Relaxed crystal structures

CuFe3O5F (Pc), relaxed in r2SCAN:
{"group": "Pc", "cell": {"a": 5.39, "b": 5.01, "c": 7.548, "beta": 96.31}, "sites": [["Cu", "2a", 0.3, -0.0184, 0.35], ["Fe", "2a", 0.7855, 0.5014, 0.8607], ["Fe", "2a", 0.7195, -0.0003, 0.1437], ["Fe", "2a", 0.1975, 0.5416, 0.6515], ["F", "2a", 0.3671, 0.794, 0.0919], ["O", "2a", 0.5014, 0.2862, 0.248], ["O", "2a", 0.6468, 0.8395, 0.4081], ["O", "2a", 0.8467, 0.3501, 0.5977], ["O", "2a", 0.0039, 0.823, 0.7504], ["O", "2a", 0.1463, 0.3554, 0.9018]]}

CuFe2O2F4 (P21/c), relaxed in r2SCAN:
{"group": "P2_1/c", "cell": {"a": 7.59, "b": 4.655, "c": 5.647, "beta": 91.88}, "sites": [["Cu", "2a", 0, 0, 0], ["Fe", "4e", 0.355, 0.0266, 0.3366], ["F", "4e", 0.1105, 0.3064, 0.8449], ["F", "4e", 0.2282, 0.6959, 0.5554], ["O", "4e", 0.4356, 0.2992, 0.1299]]}
